Relaxed structures: AgMg(110) on ZrO2(110) (polar orthorhombic hafnia structure)

The metal film is strained to fit the substrate, and the learned potential PET-MAD placed it. DFT then relaxed the substrate's upper half and the film's two nearest planes, with the rest of the film rigid.

The strained film alone (32 Ag and 32 Mg atoms), relaxed in r2SCAN+rVV10:
64
Lattice="-7.3076 5.0843 0 -7.3076 -10.1686 0 0 0 30.2449" pbc="T T F"
Mg -3.862 -5.222 16.088
Mg -8.22 0.453 16.197
Mg -1.684 0.563 16.76
Mg -11.057 -4.703 17.072
Mg -7.519 -3.931 17.09
Mg -4.377 -0.675 17.147
Ag -9.667 -2.133 17.211
Mg -6.511 3.829 17.388
Ag -1.961 -2.178 17.497
Ag -3.748 2.458 17.515
Ag -6.434 -8.72 17.563
Mg -8.547 -6.714 17.611
Ag -5.865 -6.003 17.715
Ag -4.711 -3.347 17.77
Ag -6.982 -1.42 17.797
Ag -6.216 1.231 17.867
Ag -9.354 0.271 18.777
Ag -11.473 -2.729 19.238
Mg -1.274 0.017 19.823
Ag -7.553 -4.94 19.917
Mg -8.795 -2.363 19.94
Ag -4.079 0.06 19.918
Ag -7.681 2.594 19.943
Mg -4.615 -5.177 20.04
Mg -10.312 -5.062 20.011
Ag -13.12 -5.039 20.011
Mg -3.117 -2.521 20.042
Mg -4.957 2.602 20.041
Ag -9.541 -7.666 20.08
Mg -6.772 -7.544 20.089
Ag -5.905 -2.569 20.154
Mg -6.879 0.008 20.183
Ag -7.676 -8.878 22.431
Ag -11.33 -6.336 22.431
Mg -8.589 -6.336 22.431
Ag -5.849 -6.336 22.431
Mg -12.243 -3.794 22.431
Ag -9.503 -3.794 22.431
Mg -6.762 -3.794 22.431
Ag -4.022 -3.794 22.431
Mg -10.416 -1.252 22.431
Ag -7.676 -1.252 22.431
Mg -4.935 -1.252 22.431
Ag -2.195 -1.252 22.431
Mg -8.589 1.29 22.431
Ag -5.849 1.29 22.431
Mg -3.109 1.29 22.431
Mg -6.762 3.833 22.431
Ag -9.503 -7.607 24.755
Mg -6.762 -7.607 24.755
Ag -13.156 -5.065 24.755
Mg -10.416 -5.065 24.755
Ag -7.676 -5.065 24.755
Mg -4.935 -5.065 24.755
Ag -11.33 -2.523 24.755
Mg -8.589 -2.523 24.755
Ag -5.849 -2.523 24.755
Mg -3.109 -2.523 24.755
Ag -9.503 0.019 24.755
Mg -6.762 0.019 24.755
Ag -4.022 0.019 24.755
Mg -1.282 0.019 24.755
Ag -7.676 2.562 24.755
Mg -4.935 2.562 24.755

The substrate's slab alone (72 O and 36 Zr atoms), relaxed in r2SCAN+rVV10:
108
Lattice="-7.3076 5.0843 0 -7.3076 -10.1686 0 0 0 30.2449" pbc="T T F"
O -6.895 -6.737 5.522
O -9.794 -3.877 5.5
O -6.895 -1.652 5.522
O -9.794 1.207 5.5
O -2.486 1.207 5.5
O -6.895 3.432 5.522
O -9.684 -6.33 5.686
O -9.684 -1.245 5.686
O -2.376 -1.245 5.686
Zr -11.385 -5.068 5.941
Zr -4.077 -5.068 5.941
Zr -4.077 0.016 5.941
Zr -8.015 -5.159 5.969
O -13.302 -4.239 6.035
O -5.995 -4.239 6.035
Zr -8.014 -0.075 5.969
Zr -0.707 -0.075 5.969
O -5.995 0.846 6.035
O -11.787 -6.889 6.818
O -11.787 -1.805 6.818
O -4.48 -1.805 6.818
Zr -9.81 -7.635 7.251
Zr -6.332 -7.603 7.267
Zr -9.81 -2.55 7.251
Zr -2.503 -2.55 7.251
Zr -6.332 -2.519 7.267
Zr -6.332 2.565 7.267
O -8.114 -8.898 7.598
O -8.114 -3.813 7.598
O -8.114 1.271 7.598
O -8.056 -6.337 7.718
O -10.989 -4.343 7.717
O -3.681 -4.343 7.717
O -8.056 -1.252 7.718
O -3.681 0.742 7.717
O -8.056 3.832 7.718
O -10.411 -6.914 9.13
O -13.272 -3.821 9.092
O -5.965 -3.821 9.092
O -10.411 -1.829 9.13
O -3.103 -1.83 9.13
O -5.965 1.263 9.092
O -5.863 -6.356 9.201
O -5.863 -1.271 9.201
O -5.863 3.813 9.201
Zr -7.686 -5.062 9.422
Zr -7.686 0.022 9.422
Zr -0.378 0.022 9.422
Zr -11.505 -5.102 9.591
Zr -4.197 -5.102 9.591
Zr -4.197 -0.018 9.591
O -9.514 -4.374 10.001
O -9.514 0.711 10.001
O -2.206 0.711 10.001
O -7.998 -6.916 10.467
O -7.998 -1.832 10.467
O -7.998 3.253 10.467
Zr -6.017 -7.644 10.867
Zr -6.017 -2.56 10.867
Zr -6.017 2.525 10.867
Zr -9.836 -7.603 11.035
Zr -9.836 -2.519 11.035
Zr -2.528 -2.519 11.035
O -7.113 -9.456 11.326
O -7.113 -4.372 11.326
O -11.659 -3.813 11.256
O -4.351 -3.813 11.256
O -7.113 0.713 11.326
O -4.351 1.271 11.256
O -11.557 -6.362 11.364
O -11.557 -1.278 11.364
O -4.25 -1.278 11.364
O -6.529 -6.882 12.742
O -9.466 -3.792 12.739
O -6.529 -1.798 12.742
O -9.466 1.292 12.739
O -2.158 1.292 12.739
O -6.529 3.287 12.742
O -9.409 -6.353 12.859
O -9.409 -1.269 12.859
O -2.101 -1.269 12.859
Zr -11.189 -5.059 13.191
Zr -7.71 -5.091 13.206
Zr -3.882 -5.059 13.191
Zr -7.71 -0.007 13.206
Zr -3.882 0.025 13.191
Zr -0.403 -0.007 13.206
O -13.042 -4.345 13.638
O -5.734 -4.345 13.638
O -5.734 0.739 13.638
O -11.525 -6.777 14.424
O -11.525 -1.693 14.424
O -4.218 -1.693 14.424
Zr -9.507 -7.699 14.488
Zr -6.135 -7.609 14.518
Zr -9.507 -2.615 14.488
Zr -2.199 -2.615 14.488
Zr -6.135 -2.525 14.518
Zr -6.135 2.56 14.518
O -7.838 -8.87 14.77
O -7.838 -3.786 14.77
O -7.838 1.299 14.77
O -10.629 -4.191 14.935
O -3.321 -4.191 14.935
O -3.321 0.894 14.935
O -7.728 -6.418 14.958
O -7.728 -1.333 14.958
O -7.728 3.751 14.958

The strained film alone (32 Ag and 32 Mg atoms), relaxed in r2SCAN+rVV10:
64
Lattice="-7.3076 5.0843 0 -7.3076 -10.1686 0 0 0 30.2449" pbc="T T F"
Mg -8.455 -5.855 16.763
Mg -12.109 -3.313 16.763
Mg -6.628 -3.312 16.763
Mg -10.282 -0.77 16.763
Mg -4.802 -0.77 16.763
Mg -8.455 1.772 16.763
Mg -2.975 1.772 16.763
Mg -6.628 4.314 16.763
Ag -7.541 -8.398 17.18
Ag -11.195 -5.856 17.18
Ag -5.714 -5.856 17.18
Ag -9.368 -3.314 17.18
Ag -3.887 -3.314 17.18
Ag -7.541 -0.772 17.18
Ag -2.06 -0.772 17.18
Ag -5.714 1.771 17.18
Ag -9.369 -7.129 19.274
Ag -13.023 -4.587 19.274
Ag -7.543 -4.587 19.274
Ag -11.196 -2.045 19.274
Ag -5.716 -2.045 19.274
Ag -9.369 0.497 19.274
Ag -3.889 0.497 19.274
Ag -7.543 3.039 19.274
Mg -6.628 -7.129 19.499
Mg -10.282 -4.587 19.499
Mg -4.801 -4.587 19.499
Mg -8.455 -2.045 19.499
Mg -2.974 -2.045 19.499
Mg -6.628 0.497 19.499
Mg -1.147 0.497 19.499
Mg -4.801 3.039 19.499
Ag -7.54 -8.402 21.828
Ag -11.194 -5.86 21.828
Mg -8.453 -5.86 21.828
Ag -5.713 -5.86 21.828
Mg -12.107 -3.318 21.828
Ag -9.367 -3.318 21.828
Mg -6.626 -3.318 21.828
Ag -3.886 -3.318 21.828
Mg -10.28 -0.776 21.828
Ag -7.54 -0.776 21.828
Mg -4.799 -0.776 21.828
Ag -2.059 -0.776 21.828
Mg -8.453 1.766 21.828
Ag -5.713 1.766 21.828
Mg -2.972 1.766 21.828
Mg -6.626 4.308 21.828
Ag -9.367 -7.131 24.152
Mg -6.626 -7.131 24.152
Ag -13.02 -4.589 24.152
Mg -10.28 -4.589 24.152
Ag -7.54 -4.589 24.152
Mg -4.799 -4.589 24.152
Ag -11.194 -2.047 24.152
Mg -8.453 -2.047 24.152
Ag -5.713 -2.047 24.152
Mg -2.972 -2.047 24.152
Ag -9.367 0.495 24.152
Mg -6.626 0.495 24.152
Ag -3.886 0.495 24.152
Mg -1.145 0.495 24.152
Ag -7.54 3.037 24.152
Mg -4.799 3.037 24.152
